Relaxed crystal structures

Sc17Ir6WO36 (P1), relaxed in r2SCAN:
{"group": "P1", "cell": {"a": 8.836, "b": 8.874, "c": 10.366, "alpha": 90.21, "beta": 90.13, "gamma": 119.99}, "sites": [["W", "1a", 0.7107, 0.6077, 0.5398], ["Sc", "1a", 0.2905, 0.4014, 0.46], ["Sc", "1a", 0.4025, 0.1121, 0.5395], ["Sc", "1a", 0.6031, 0.8935, 0.4626], ["Sc", "1a", 0.8922, 0.2931, 0.5404], ["Sc", "1a", 0.111, 0.7122, 0.4603], ["Sc", "1a", 0.3756, 0.9327, 0.8733], ["Sc", "1a", 0.9552, 0.7314, 0.7944], ["Sc", "1a", 0.0661, 0.4426, 0.8724], ["Sc", "1a", 0.2654, 0.2231, 0.7945], ["Sc", "1a", 0.5559, 0.6226, 0.8709], ["Sc", "1a", 0.7757, 0.0418, 0.7951], ["Sc", "1a", 0.0427, 0.2672, 0.2049], ["Sc", "1a", 0.6244, 0.0664, 0.1292], ["Sc", "1a", 0.7324, 0.7749, 0.2041], ["Sc", "1a", 0.9328, 0.5573, 0.1274], ["Sc", "1a", 0.2241, 0.9584, 0.2057], ["Sc", "1a", 0.4427, 0.3756, 0.127], ["Ir", "1a", -0.001, -0.0013, 0], ["Ir", "1a", 0.0022, 0.0044, 0.4984], ["Ir", "1a", 0.6683, 0.3359, 0.3348], ["Ir", "1a", 0.6649, 0.3298, 0.8346], ["Ir", "1a", 0.3337, 0.6678, 0.6667], ["Ir", "1a", 0.3334, 0.6671, 0.1672], ["O", "1a", 0.0229, 0.2181, 0.4002], ["O", "1a", 0.974, 0.7893, 0.5981], ["O", "1a", 0.7899, 0.806, 0.3981], ["O", "1a", 0.2164, 0.1973, 0.5986], ["O", "1a", 0.1956, 0.9804, 0.4015], ["O", "1a", 0.8101, 0.0276, 0.5983], ["O", "1a", 0.3627, 0.8548, 0.537], ["O", "1a", 0.6402, 0.1496, 0.4641], ["O", "1a", 0.1487, 0.5107, 0.5341], ["O", "1a", 0.8537, 0.4957, 0.4698], ["O", "1a", 0.4935, 0.642, 0.5357], ["O", "1a", 0.5102, 0.3655, 0.466], ["O", "1a", 0.6818, 0.5378, 0.7329], ["O", "1a", 0.6455, 0.1135, 0.9349], ["O", "1a", 0.4496, 0.1364, 0.7349], ["O", "1a", 0.8804, 0.5274, 0.9322], ["O", "1a", 0.8601, 0.3112, 0.7355], ["O", "1a", 0.4711, 0.3534, 0.932], ["O", "1a", 0.0274, 0.1856, 0.8708], ["O", "1a", 0.3038, 0.48, 0.7961], ["O", "1a", 0.8122, 0.8389, 0.8686], ["O", "1a", 0.5187, 0.8248, 0.7982], ["O", "1a", 0.1566, 0.9712, 0.8686], ["O", "1a", 0.1728, 0.6935, 0.7971], ["O", "1a", 0.3534, 0.8813, 0.0693], ["O", "1a", 0.3131, 0.4527, 0.2648], ["O", "1a", 0.1182, 0.4732, 0.0679], ["O", "1a", 0.5491, 0.8606, 0.2669], ["O", "1a", 0.525, 0.6438, 0.0668], ["O", "1a", 0.14, 0.6888, 0.2665], ["O", "1a", 0.6944, 0.5192, 0.2025], ["O", "1a", 0.9724, 0.8133, 0.1297], ["O", "1a", 0.4817, 0.1763, 0.2044], ["O", "1a", 0.1861, 0.1581, 0.1303], ["O", "1a", 0.8258, 0.3069, 0.2039], ["O", "1a", 0.8418, 0.0271, 0.1318]]}

Sc17Ir6ReO36 (P1), relaxed in r2SCAN:
{"group": "P1", "cell": {"a": 8.805, "b": 8.873, "c": 10.384, "alpha": 90.23, "beta": 90.6, "gamma": 120.02}, "sites": [["Re", "1a", 0.7168, 0.6061, 0.5423], ["Sc", "1a", 0.2953, 0.4061, 0.4603], ["Sc", "1a", 0.4054, 0.1138, 0.5396], ["Sc", "1a", 0.6048, 0.8931, 0.462], ["Sc", "1a", 0.8947, 0.2923, 0.5403], ["Sc", "1a", 0.1126, 0.7142, 0.4595], ["Sc", "1a", 0.3688, 0.9296, 0.8727], ["Sc", "1a", 0.9447, 0.7236, 0.7876], ["Sc", "1a", 0.0627, 0.4415, 0.8723], ["Sc", "1a", 0.2627, 0.2217, 0.7935], ["Sc", "1a", 0.552, 0.6215, 0.8724], ["Sc", "1a", 0.7727, 0.0406, 0.7944], ["Sc", "1a", 0.0432, 0.2679, 0.2045], ["Sc", "1a", 0.6245, 0.0665, 0.1277], ["Sc", "1a", 0.7334, 0.7752, 0.2049], ["Sc", "1a", 0.9324, 0.5574, 0.1261], ["Sc", "1a", 0.2245, 0.9588, 0.205], ["Sc", "1a", 0.4424, 0.3751, 0.1272], ["Ir", "1a", -0.0027, -0.0022, -0.0015], ["Ir", "1a", 0.0046, 0.007, 0.4956], ["Ir", "1a", 0.6701, 0.3371, 0.3348], ["Ir", "1a", 0.6615, 0.3287, 0.8341], ["Ir", "1a", 0.3344, 0.6671, 0.6674], ["Ir", "1a", 0.3336, 0.6675, 0.1676], ["O", "1a", 0.0254, 0.2224, 0.3986], ["O", "1a", 0.975, 0.7958, 0.5948], ["O", "1a", 0.7911, 0.802, 0.3993], ["O", "1a", 0.2191, 0.2016, 0.5962], ["O", "1a", 0.1987, 0.9827, 0.4007], ["O", "1a", 0.812, 0.0269, 0.5981], ["O", "1a", 0.3654, 0.8551, 0.5373], ["O", "1a", 0.642, 0.1501, 0.4633], ["O", "1a", 0.1514, 0.5125, 0.532], ["O", "1a", 0.8549, 0.4953, 0.4729], ["O", "1a", 0.5026, 0.6465, 0.5413], ["O", "1a", 0.5162, 0.3686, 0.4679], ["O", "1a", 0.6657, 0.5321, 0.735], ["O", "1a", 0.6443, 0.1162, 0.9338], ["O", "1a", 0.4461, 0.1333, 0.7351], ["O", "1a", 0.8778, 0.5263, 0.9317], ["O", "1a", 0.8556, 0.3092, 0.7344], ["O", "1a", 0.4682, 0.3502, 0.9329], ["O", "1a", 0.025, 0.1847, 0.8702], ["O", "1a", 0.2988, 0.4784, 0.7971], ["O", "1a", 0.81, 0.8372, 0.8666], ["O", "1a", 0.5158, 0.8244, 0.8014], ["O", "1a", 0.1509, 0.9681, 0.8658], ["O", "1a", 0.1671, 0.6903, 0.7931], ["O", "1a", 0.3522, 0.8803, 0.0684], ["O", "1a", 0.3159, 0.4546, 0.2653], ["O", "1a", 0.1177, 0.4732, 0.0677], ["O", "1a", 0.551, 0.8623, 0.267], ["O", "1a", 0.5242, 0.6431, 0.0681], ["O", "1a", 0.1404, 0.6897, 0.2667], ["O", "1a", 0.6957, 0.5198, 0.2032], ["O", "1a", 0.9717, 0.813, 0.1281], ["O", "1a", 0.4827, 0.1763, 0.2039], ["O", "1a", 0.1856, 0.1581, 0.1301], ["O", "1a", 0.8255, 0.3073, 0.2028], ["O", "1a", 0.8414, 0.0266, 0.1312]]}

CuSc17Ir6O36 (P1), relaxed in r2SCAN:
{"group": "P1", "cell": {"a": 8.817, "b": 8.844, "c": 10.357, "alpha": 89.96, "beta": 90.14, "gamma": 119.8}, "sites": [["Cu", "1a", 0.6776, 0.5683, 0.5458], ["Sc", "1a", 0.291, 0.4003, 0.4603], ["Sc", "1a", 0.394, 0.1028, 0.5384], ["Sc", "1a", 0.6007, 0.8871, 0.4633], ["Sc", "1a", 0.8846, 0.2933, 0.5392], ["Sc", "1a", 0.0992, 0.7068, 0.461], ["Sc", "1a", 0.3747, 0.9321, 0.8715], ["Sc", "1a", 0.9557, 0.7345, 0.7897], ["Sc", "1a", 0.067, 0.4438, 0.8713], ["Sc", "1a", 0.2668, 0.224, 0.7958], ["Sc", "1a", 0.5583, 0.6244, 0.8717], ["Sc", "1a", 0.7757, 0.0425, 0.7947], ["Sc", "1a", 0.0424, 0.2668, 0.2047], ["Sc", "1a", 0.6248, 0.0664, 0.1283], ["Sc", "1a", 0.7347, 0.7767, 0.2074], ["Sc", "1a", 0.9326, 0.557, 0.1272], ["Sc", "1a", 0.2243, 0.9566, 0.2045], ["Sc", "1a", 0.443, 0.377, 0.1292], ["Ir", "1a", 0.0005, 0.0007, 0], ["Ir", "1a", 0.0004, 0.0021, 0.5], ["Ir", "1a", 0.6669, 0.3334, 0.3352], ["Ir", "1a", 0.6664, 0.3345, 0.8328], ["Ir", "1a", 0.333, 0.6644, 0.6638], ["Ir", "1a", 0.3325, 0.6666, 0.1665], ["O", "1a", 0.0167, 0.2102, 0.4015], ["O", "1a", 1.0057, 0.8158, 0.6023], ["O", "1a", 0.798, 0.8265, 0.3989], ["O", "1a", 0.2097, 0.1914, 0.5998], ["O", "1a", 0.1869, 0.9753, 0.3984], ["O", "1a", 0.81, 0.0258, 0.6], ["O", "1a", 0.3569, 0.8472, 0.5322], ["O", "1a", 0.6346, 0.1434, 0.4642], ["O", "1a", 0.142, 0.5068, 0.5342], ["O", "1a", 0.8384, 0.4948, 0.4754], ["O", "1a", 0.4931, 0.6344, 0.5362], ["O", "1a", 0.4868, 0.3397, 0.4505], ["O", "1a", 0.6903, 0.5478, 0.7375], ["O", "1a", 0.644, 0.1184, 0.9321], ["O", "1a", 0.4518, 0.1402, 0.7341], ["O", "1a", 0.8814, 0.5269, 0.9313], ["O", "1a", 0.8576, 0.3121, 0.7348], ["O", "1a", 0.4733, 0.3547, 0.9336], ["O", "1a", 0.0278, 0.1874, 0.8695], ["O", "1a", 0.3065, 0.4805, 0.7959], ["O", "1a", 0.8141, 0.8424, 0.8696], ["O", "1a", 0.5189, 0.8244, 0.7942], ["O", "1a", 0.1591, 0.9726, 0.8704], ["O", "1a", 0.1737, 0.6938, 0.793], ["O", "1a", 0.3556, 0.8817, 0.067], ["O", "1a", 0.3086, 0.4519, 0.2651], ["O", "1a", 0.119, 0.4733, 0.0663], ["O", "1a", 0.547, 0.8582, 0.2665], ["O", "1a", 0.5265, 0.6454, 0.0678], ["O", "1a", 0.1375, 0.6862, 0.2657], ["O", "1a", 0.6945, 0.5203, 0.2056], ["O", "1a", 0.9725, 0.8136, 0.1291], ["O", "1a", 0.4834, 0.1755, 0.2035], ["O", "1a", 0.1873, 0.1586, 0.1307], ["O", "1a", 0.8281, 0.3075, 0.2039], ["O", "1a", 0.8412, 0.0275, 0.1304]]}

FeSc17Ir6O36 (P1), relaxed in r2SCAN:
{"group": "P1", "cell": {"a": 8.818, "b": 8.844, "c": 10.352, "alpha": 89.87, "beta": 90.21, "gamma": 119.94}, "sites": [["Fe", "1a", 0.7059, 0.5971, 0.5424], ["Sc", "1a", 0.2929, 0.4026, 0.4613], ["Sc", "1a", 0.4019, 0.1109, 0.538], ["Sc", "1a", 0.6013, 0.889, 0.4639], ["Sc", "1a", 0.8904, 0.2925, 0.5388], ["Sc", "1a", 0.1058, 0.7105, 0.4612], ["Sc", "1a", 0.375, 0.9332, 0.8724], ["Sc", "1a", 0.9562, 0.7335, 0.7921], ["Sc", "1a", 0.0665, 0.4431, 0.8722], ["Sc", "1a", 0.2662, 0.2241, 0.7934], ["Sc", "1a", 0.5575, 0.6238, 0.872], ["Sc", "1a", 0.7757, 0.0427, 0.7948], ["Sc", "1a", 0.0426, 0.2663, 0.2061], ["Sc", "1a", 0.6245, 0.0659, 0.1283], ["Sc", "1a", 0.7329, 0.7742, 0.2091], ["Sc", "1a", 0.933, 0.5572, 0.1273], ["Sc", "1a", 0.2243, 0.9572, 0.2056], ["Sc", "1a", 0.4429, 0.3756, 0.1274], ["Ir", "1a", -0.0005, -0.0006, 0.0002], ["Ir", "1a", -0.0008, 0, 0.4998], ["Ir", "1a", 0.6675, 0.3338, 0.3346], ["Ir", "1a", 0.6663, 0.3343, 0.8315], ["Ir", "1a", 0.3341, 0.6668, 0.6665], ["Ir", "1a", 0.3338, 0.6666, 0.1673], ["O", "1a", 0.0217, 0.2164, 0.4013], ["O", "1a", 0.975, 0.7864, 0.5982], ["O", "1a", 0.7845, 0.8002, 0.4061], ["O", "1a", 0.2158, 0.1957, 0.5973], ["O", "1a", 0.1936, 0.9799, 0.4007], ["O", "1a", 0.8083, 0.0235, 0.6], ["O", "1a", 0.3601, 0.8528, 0.5362], ["O", "1a", 0.6393, 0.1463, 0.4641], ["O", "1a", 0.1474, 0.5101, 0.5346], ["O", "1a", 0.8467, 0.4941, 0.4675], ["O", "1a", 0.4951, 0.6385, 0.5388], ["O", "1a", 0.5141, 0.3665, 0.4649], ["O", "1a", 0.6862, 0.5467, 0.7302], ["O", "1a", 0.6455, 0.1204, 0.9325], ["O", "1a", 0.4515, 0.1391, 0.7337], ["O", "1a", 0.8807, 0.5279, 0.9313], ["O", "1a", 0.86, 0.3127, 0.7341], ["O", "1a", 0.473, 0.3544, 0.9317], ["O", "1a", 0.0277, 0.1865, 0.8698], ["O", "1a", 0.3051, 0.4804, 0.7972], ["O", "1a", 0.8132, 0.8404, 0.8692], ["O", "1a", 0.5189, 0.8252, 0.7982], ["O", "1a", 0.1577, 0.9725, 0.8686], ["O", "1a", 0.1739, 0.6945, 0.7953], ["O", "1a", 0.3545, 0.8811, 0.0678], ["O", "1a", 0.3132, 0.4517, 0.2656], ["O", "1a", 0.1189, 0.4735, 0.0676], ["O", "1a", 0.5489, 0.8597, 0.2676], ["O", "1a", 0.5274, 0.6455, 0.068], ["O", "1a", 0.1391, 0.6871, 0.2663], ["O", "1a", 0.6944, 0.519, 0.2038], ["O", "1a", 0.9717, 0.8133, 0.1309], ["O", "1a", 0.4815, 0.1745, 0.2032], ["O", "1a", 0.1864, 0.1585, 0.1304], ["O", "1a", 0.8251, 0.3055, 0.2026], ["O", "1a", 0.8414, 0.0259, 0.132]]}

Sc17CrIr6O36 (P1), relaxed in r2SCAN:
{"group": "P1", "cell": {"a": 8.805, "b": 8.844, "c": 10.357, "alpha": 90.11, "beta": 90.24, "gamma": 120.01}, "sites": [["Cr", "1a", 0.7108, 0.5992, 0.5406], ["Sc", "1a", 0.2958, 0.4062, 0.4617], ["Sc", "1a", 0.4048, 0.1138, 0.5373], ["Sc", "1a", 0.6029, 0.8892, 0.463], ["Sc", "1a", 0.8923, 0.2934, 0.539], ["Sc", "1a", 0.107, 0.7131, 0.4613], ["Sc", "1a", 0.3744, 0.9329, 0.8724], ["Sc", "1a", 0.9537, 0.7305, 0.7916], ["Sc", "1a", 0.0663, 0.4429, 0.872], ["Sc", "1a", 0.265, 0.2229, 0.7921], ["Sc", "1a", 0.557, 0.6216, 0.8701], ["Sc", "1a", 0.7752, 0.042, 0.7945], ["Sc", "1a", 0.0434, 0.2672, 0.2062], ["Sc", "1a", 0.625, 0.0669, 0.1283], ["Sc", "1a", 0.7328, 0.7745, 0.2064], ["Sc", "1a", 0.9332, 0.5573, 0.1271], ["Sc", "1a", 0.2247, 0.958, 0.2057], ["Sc", "1a", 0.443, 0.3758, 0.1263], ["Ir", "1a", -0.0007, -0.0011, -0.0007], ["Ir", "1a", -0.0021, 0, 0.4979], ["Ir", "1a", 0.6691, 0.3371, 0.3359], ["Ir", "1a", 0.6656, 0.332, 0.8311], ["Ir", "1a", 0.3355, 0.6683, 0.6666], ["Ir", "1a", 0.3339, 0.6671, 0.1671], ["O", "1a", 0.024, 0.2181, 0.4006], ["O", "1a", 0.9646, 0.7847, 0.5977], ["O", "1a", 0.7833, 0.7954, 0.4015], ["O", "1a", 0.2147, 0.1962, 0.5959], ["O", "1a", 0.1946, 0.9808, 0.4011], ["O", "1a", 0.8085, 0.0245, 0.599], ["O", "1a", 0.3618, 0.8547, 0.5367], ["O", "1a", 0.6412, 0.1489, 0.4639], ["O", "1a", 0.1495, 0.5128, 0.5329], ["O", "1a", 0.8489, 0.4973, 0.472], ["O", "1a", 0.5019, 0.6436, 0.5421], ["O", "1a", 0.5168, 0.3725, 0.4676], ["O", "1a", 0.6843, 0.5401, 0.7274], ["O", "1a", 0.6455, 0.119, 0.9332], ["O", "1a", 0.4502, 0.1372, 0.7328], ["O", "1a", 0.8801, 0.5272, 0.9313], ["O", "1a", 0.8604, 0.3117, 0.7339], ["O", "1a", 0.472, 0.3532, 0.9305], ["O", "1a", 0.0275, 0.1859, 0.8698], ["O", "1a", 0.3042, 0.4799, 0.7958], ["O", "1a", 0.8123, 0.8386, 0.868], ["O", "1a", 0.5185, 0.8246, 0.7997], ["O", "1a", 0.1566, 0.9715, 0.8673], ["O", "1a", 0.1719, 0.6934, 0.7938], ["O", "1a", 0.3536, 0.8812, 0.0679], ["O", "1a", 0.3151, 0.4535, 0.2657], ["O", "1a", 0.1185, 0.4729, 0.0675], ["O", "1a", 0.5497, 0.8615, 0.2669], ["O", "1a", 0.5259, 0.6442, 0.0663], ["O", "1a", 0.1396, 0.688, 0.2671], ["O", "1a", 0.6947, 0.5194, 0.203], ["O", "1a", 0.9724, 0.8134, 0.1296], ["O", "1a", 0.4826, 0.1763, 0.2044], ["O", "1a", 0.1867, 0.1586, 0.1299], ["O", "1a", 0.8257, 0.3066, 0.2042], ["O", "1a", 0.8421, 0.027, 0.1313]]}

Sc17Ir6MoO36 (P1), relaxed in r2SCAN:
{"group": "P1", "cell": {"a": 8.842, "b": 8.864, "c": 10.376, "alpha": 90.22, "beta": 90.06, "gamma": 120.04}, "sites": [["Mo", "1a", 0.7108, 0.6037, 0.5396], ["Sc", "1a", 0.2909, 0.4022, 0.4602], ["Sc", "1a", 0.4022, 0.112, 0.539], ["Sc", "1a", 0.6025, 0.8929, 0.4612], ["Sc", "1a", 0.8922, 0.2926, 0.54], ["Sc", "1a", 0.1106, 0.7122, 0.4605], ["Sc", "1a", 0.3757, 0.9331, 0.8729], ["Sc", "1a", 0.9557, 0.7316, 0.7944], ["Sc", "1a", 0.0663, 0.4425, 0.8725], ["Sc", "1a", 0.2656, 0.2233, 0.794], ["Sc", "1a", 0.5562, 0.6227, 0.8714], ["Sc", "1a", 0.7757, 0.0418, 0.7944], ["Sc", "1a", 0.0427, 0.2672, 0.2051], ["Sc", "1a", 0.6243, 0.0668, 0.1284], ["Sc", "1a", 0.7331, 0.7756, 0.2037], ["Sc", "1a", 0.9331, 0.5574, 0.1274], ["Sc", "1a", 0.2241, 0.9582, 0.2056], ["Sc", "1a", 0.4424, 0.3758, 0.127], ["Ir", "1a", -0.0007, -0.0009, -0.0005], ["Ir", "1a", 0.0013, 0.0034, 0.4983], ["Ir", "1a", 0.668, 0.3354, 0.3338], ["Ir", "1a", 0.6653, 0.3301, 0.8346], ["Ir", "1a", 0.3337, 0.6682, 0.667], ["Ir", "1a", 0.3332, 0.6672, 0.1667], ["O", "1a", 0.0227, 0.2177, 0.4002], ["O", "1a", 0.9755, 0.7899, 0.5992], ["O", "1a", 0.7887, 0.8072, 0.3967], ["O", "1a", 0.2156, 0.1964, 0.5984], ["O", "1a", 0.1951, 0.9803, 0.4013], ["O", "1a", 0.8088, 0.0254, 0.598], ["O", "1a", 0.3624, 0.8547, 0.5368], ["O", "1a", 0.6403, 0.1496, 0.4638], ["O", "1a", 0.1486, 0.5108, 0.5349], ["O", "1a", 0.8553, 0.4945, 0.467], ["O", "1a", 0.4939, 0.6434, 0.5375], ["O", "1a", 0.5075, 0.3637, 0.4626], ["O", "1a", 0.6838, 0.5384, 0.7349], ["O", "1a", 0.6456, 0.1149, 0.934], ["O", "1a", 0.4504, 0.1377, 0.7344], ["O", "1a", 0.8806, 0.5266, 0.9325], ["O", "1a", 0.8599, 0.3113, 0.7352], ["O", "1a", 0.4714, 0.3532, 0.932], ["O", "1a", 0.0274, 0.1856, 0.87], ["O", "1a", 0.3046, 0.4805, 0.7962], ["O", "1a", 0.8126, 0.8395, 0.8683], ["O", "1a", 0.519, 0.8249, 0.7982], ["O", "1a", 0.1574, 0.9718, 0.8687], ["O", "1a", 0.1729, 0.6935, 0.7973], ["O", "1a", 0.3536, 0.8816, 0.0684], ["O", "1a", 0.3128, 0.4532, 0.2649], ["O", "1a", 0.1183, 0.473, 0.0677], ["O", "1a", 0.5486, 0.8611, 0.2659], ["O", "1a", 0.5251, 0.644, 0.0667], ["O", "1a", 0.1402, 0.6891, 0.2662], ["O", "1a", 0.6943, 0.5191, 0.202], ["O", "1a", 0.9728, 0.8136, 0.1293], ["O", "1a", 0.4814, 0.1762, 0.2037], ["O", "1a", 0.1859, 0.1582, 0.1302], ["O", "1a", 0.8261, 0.3068, 0.2036], ["O", "1a", 0.8417, 0.0275, 0.1307]]}

Sc17Ir6VO36 (P1), relaxed in r2SCAN:
{"group": "P1", "cell": {"a": 8.831, "b": 8.852, "c": 10.333, "alpha": 89.85, "beta": 90.29, "gamma": 120}, "sites": [["V", "1a", 0.7097, 0.5943, 0.5355], ["Sc", "1a", 0.2939, 0.4031, 0.4618], ["Sc", "1a", 0.4026, 0.11, 0.538], ["Sc", "1a", 0.6011, 0.887, 0.4651], ["Sc", "1a", 0.8917, 0.29, 0.5389], ["Sc", "1a", 0.1081, 0.7101, 0.4618], ["Sc", "1a", 0.3739, 0.9327, 0.8723], ["Sc", "1a", 0.9539, 0.7322, 0.7911], ["Sc", "1a", 0.0661, 0.4431, 0.8719], ["Sc", "1a", 0.2654, 0.2236, 0.7931], ["Sc", "1a", 0.5574, 0.6234, 0.8699], ["Sc", "1a", 0.7753, 0.0425, 0.7954], ["Sc", "1a", 0.0432, 0.2665, 0.2058], ["Sc", "1a", 0.6246, 0.0663, 0.1284], ["Sc", "1a", 0.7319, 0.7739, 0.2077], ["Sc", "1a", 0.933, 0.5574, 0.127], ["Sc", "1a", 0.2243, 0.9573, 0.2056], ["Sc", "1a", 0.4432, 0.3757, 0.1266], ["Ir", "1a", -0.0007, -0.0008, 0.0002], ["Ir", "1a", -0.0008, -0.0013, 0.4991], ["Ir", "1a", 0.6681, 0.3342, 0.3351], ["Ir", "1a", 0.6661, 0.3343, 0.8302], ["Ir", "1a", 0.334, 0.6668, 0.667], ["Ir", "1a", 0.3344, 0.6667, 0.1675], ["O", "1a", 0.0225, 0.2159, 0.4006], ["O", "1a", 0.9735, 0.7838, 0.597], ["O", "1a", 0.7816, 0.7945, 0.4073], ["O", "1a", 0.2149, 0.1942, 0.5966], ["O", "1a", 0.1941, 0.9792, 0.4009], ["O", "1a", 0.8091, 0.0228, 0.6001], ["O", "1a", 0.3611, 0.8531, 0.5365], ["O", "1a", 0.64, 0.1464, 0.4644], ["O", "1a", 0.1483, 0.5091, 0.5348], ["O", "1a", 0.8497, 0.4925, 0.47], ["O", "1a", 0.4947, 0.6381, 0.5395], ["O", "1a", 0.5151, 0.367, 0.4672], ["O", "1a", 0.6851, 0.5485, 0.7282], ["O", "1a", 0.6452, 0.1213, 0.9325], ["O", "1a", 0.4504, 0.1383, 0.7335], ["O", "1a", 0.88, 0.5273, 0.931], ["O", "1a", 0.8599, 0.3117, 0.7339], ["O", "1a", 0.4733, 0.3545, 0.9308], ["O", "1a", 0.0274, 0.1863, 0.8699], ["O", "1a", 0.304, 0.4796, 0.7972], ["O", "1a", 0.813, 0.8402, 0.8692], ["O", "1a", 0.5186, 0.8257, 0.7989], ["O", "1a", 0.1567, 0.9721, 0.8684], ["O", "1a", 0.1729, 0.6943, 0.7957], ["O", "1a", 0.3547, 0.8813, 0.0683], ["O", "1a", 0.3143, 0.4518, 0.2656], ["O", "1a", 0.1189, 0.474, 0.0678], ["O", "1a", 0.5501, 0.8599, 0.2679], ["O", "1a", 0.5275, 0.6453, 0.0676], ["O", "1a", 0.1397, 0.6871, 0.2664], ["O", "1a", 0.6946, 0.5191, 0.2037], ["O", "1a", 0.9715, 0.8132, 0.1314], ["O", "1a", 0.4821, 0.1752, 0.2037], ["O", "1a", 0.1869, 0.1587, 0.1303], ["O", "1a", 0.8252, 0.3058, 0.2032], ["O", "1a", 0.8414, 0.0262, 0.132]]}

Sc17TiIr6O36 (P1), relaxed in r2SCAN:
{"group": "P1", "cell": {"a": 8.839, "b": 8.862, "c": 10.334, "alpha": 89.98, "beta": 90.18, "gamma": 120.02}, "sites": [["Ti", "1a", 0.7074, 0.6005, 0.5372], ["Sc", "1a", 0.292, 0.4018, 0.4613], ["Sc", "1a", 0.4023, 0.1108, 0.5385], ["Sc", "1a", 0.6002, 0.8897, 0.4641], ["Sc", "1a", 0.8913, 0.2919, 0.539], ["Sc", "1a", 0.1079, 0.7096, 0.4613], ["Sc", "1a", 0.375, 0.9331, 0.8727], ["Sc", "1a", 0.9551, 0.7324, 0.7918], ["Sc", "1a", 0.0664, 0.4432, 0.872], ["Sc", "1a", 0.2656, 0.2235, 0.7938], ["Sc", "1a", 0.5573, 0.6231, 0.8698], ["Sc", "1a", 0.7755, 0.0424, 0.7954], ["Sc", "1a", 0.0428, 0.2668, 0.2055], ["Sc", "1a", 0.6243, 0.0664, 0.1287], ["Sc", "1a", 0.7323, 0.7745, 0.2062], ["Sc", "1a", 0.9327, 0.5574, 0.1273], ["Sc", "1a", 0.2241, 0.9579, 0.2057], ["Sc", "1a", 0.4431, 0.3756, 0.1268], ["Ir", "1a", -0.0009, -0.001, 0], ["Ir", "1a", 0, 0.0007, 0.4997], ["Ir", "1a", 0.6679, 0.3344, 0.3351], ["Ir", "1a", 0.6664, 0.3336, 0.8315], ["Ir", "1a", 0.3337, 0.6675, 0.6667], ["Ir", "1a", 0.3341, 0.6667, 0.1673], ["O", "1a", 0.0221, 0.2165, 0.4009], ["O", "1a", 0.9741, 0.7849, 0.5965], ["O", "1a", 0.7843, 0.7983, 0.4053], ["O", "1a", 0.2152, 0.1951, 0.5975], ["O", "1a", 0.1942, 0.9799, 0.4013], ["O", "1a", 0.8079, 0.0231, 0.5994], ["O", "1a", 0.3611, 0.8537, 0.5363], ["O", "1a", 0.6394, 0.1469, 0.4644], ["O", "1a", 0.1483, 0.5096, 0.5345], ["O", "1a", 0.8503, 0.4931, 0.4688], ["O", "1a", 0.4941, 0.6386, 0.5388], ["O", "1a", 0.5143, 0.3676, 0.4677], ["O", "1a", 0.6846, 0.5445, 0.7283], ["O", "1a", 0.6452, 0.1182, 0.9335], ["O", "1a", 0.4504, 0.1382, 0.7339], ["O", "1a", 0.8807, 0.5281, 0.9313], ["O", "1a", 0.8605, 0.3117, 0.7344], ["O", "1a", 0.4729, 0.3548, 0.931], ["O", "1a", 0.0276, 0.1862, 0.8703], ["O", "1a", 0.3043, 0.48, 0.7965], ["O", "1a", 0.8129, 0.8397, 0.8685], ["O", "1a", 0.5187, 0.8254, 0.7986], ["O", "1a", 0.1569, 0.9719, 0.8685], ["O", "1a", 0.1731, 0.6944, 0.7963], ["O", "1a", 0.354, 0.881, 0.0688], ["O", "1a", 0.3137, 0.4519, 0.2654], ["O", "1a", 0.1185, 0.4738, 0.0679], ["O", "1a", 0.5498, 0.8597, 0.2676], ["O", "1a", 0.5272, 0.6452, 0.0672], ["O", "1a", 0.1399, 0.6878, 0.2661], ["O", "1a", 0.6944, 0.5195, 0.2039], ["O", "1a", 0.9716, 0.8133, 0.1311], ["O", "1a", 0.4813, 0.1753, 0.2034], ["O", "1a", 0.1863, 0.1587, 0.1302], ["O", "1a", 0.8251, 0.3061, 0.2034], ["O", "1a", 0.8415, 0.0267, 0.1319]]}
